Relaxed crystal structures

CuHgSBr (Pmma), relaxed in r2SCAN+D4:
{"group": "Pmma", "cell": {"a": 10.053, "b": 4.055, "c": 9.285}, "sites": [["Cu", "4i", 0.0755, 0, 0.292], ["Hg", "2b", 0, 0.5, 0], ["Hg", "2f", 0.25, 0.5, 0.7221], ["S", "4j", 0.0115, 0.5, 0.7422], ["Br", "2e", 0.25, 0, 0.0543], ["Br", "2e", 0.25, 0, 0.4742]]}

LuCuSe2 (P3m1), relaxed in r2SCAN+D4:
{"group": "P3m1", "cell": {"a": 4.003, "c": 6.337}, "sites": [["Lu", "1a", 0, 0, 0], ["Se", "1b", "1/3", "2/3", 0.2334], ["Se", "1c", "2/3", "1/3", 0.7319], ["Cu", "1b", "1/3", "2/3", 0.6131]]}

LuCuTe2 (P3m1), relaxed in r2SCAN+D4:
{"group": "P3m1", "cell": {"a": 4.277, "c": 6.818}, "sites": [["Lu", "1a", 0, 0, 0], ["Te", "1b", "1/3", "2/3", 0.241], ["Te", "1c", "2/3", "1/3", 0.729], ["Cu", "1b", "1/3", "2/3", 0.6207]]}

Cu3TaSe4 (P-43m), relaxed in r2SCAN+D4:
{"group": "P-43m", "cell": {"a": 5.628}, "sites": [["Ta", "1a", 0, 0, 0], ["Cu", "3d", 0.5, 0, 0], ["Se", "4e", 0.2507, 0.2507, 0.2507]]}

CuAu2TaSe4 (P-42m), relaxed in r2SCAN+D4:
{"group": "P-42m", "cell": {"a": 5.968, "c": 5.743}, "sites": [["Ta", "1a", 0, 0, 0], ["Cu", "1c", 0, 0, 0.5], ["Au", "2e", 0.5, 0, 0], ["Se", "4n", 0.2339, 0.2339, 0.2625]]}

CuAu3I4 (C2/m), relaxed in r2SCAN+D4:
{"group": "C2/m", "cell": {"a": 6.2, "b": 5.84, "c": 14.123, "beta": 90.25}, "sites": [["Cu", "2a", 0, 0, 0], ["Au", "2b", 0, 0.5, 0], ["Au", "4f", 0.25, 0.25, 0.5], ["I", "4i", 0.2318, 0, 0.1421], ["I", "4i", 0.2535, 0, 0.6551]]}

Lu2Cu2Se3S (P21), relaxed in r2SCAN+D4:
{"group": "P2_1", "cell": {"a": 6.414, "b": 7.08, "c": 6.879, "beta": 95.68}, "sites": [["Lu", "2a", 0.3091, 0.044, 0.951], ["Lu", "2a", 0.6885, 0.9623, 0.5454], ["Cu", "2a", 0.0732, 0.6558, 0.7948], ["Cu", "2a", 0.9009, 0.3465, 0.7051], ["Se", "2a", 0.1012, 0.3909, 0.0321], ["Se", "2a", 0.9019, 0.6167, 0.4625], ["S", "2a", 0.5632, 0.2723, 0.7455], ["Se", "2a", 0.433, 0.7262, 0.7533]]}

LuCuSe2 (P21/c), relaxed in r2SCAN+D4:
{"group": "P2_1/c", "cell": {"a": 6.516, "b": 7.156, "c": 6.932, "beta": 95.92}, "sites": [["Lu", "4e", 0.3023, 0.0414, 0.2001], ["Cu", "4e", 0.0821, 0.6536, 0.0469], ["Se", "4e", 0.0977, 0.3862, 0.2843], ["Se", "4e", 0.5647, 0.2745, -0.0039]]}

Lu2Cu2Se3S (P21), relaxed in r2SCAN:
{"group": "P2_1", "cell": {"a": 6.449, "b": 7.101, "c": 6.909, "beta": 95.69}, "sites": [["Lu", "2a", 0.3088, 0.044, 0.951], ["Lu", "2a", 0.6884, 0.9621, 0.5447], ["Cu", "2a", 0.0748, 0.6543, 0.7951], ["Cu", "2a", 0.8994, 0.3466, 0.7053], ["Se", "2a", 0.0991, 0.3895, 0.0318], ["Se", "2a", 0.9038, 0.6174, 0.463], ["S", "2a", 0.5628, 0.2715, 0.7447], ["Se", "2a", 0.4336, 0.7263, 0.754]]}
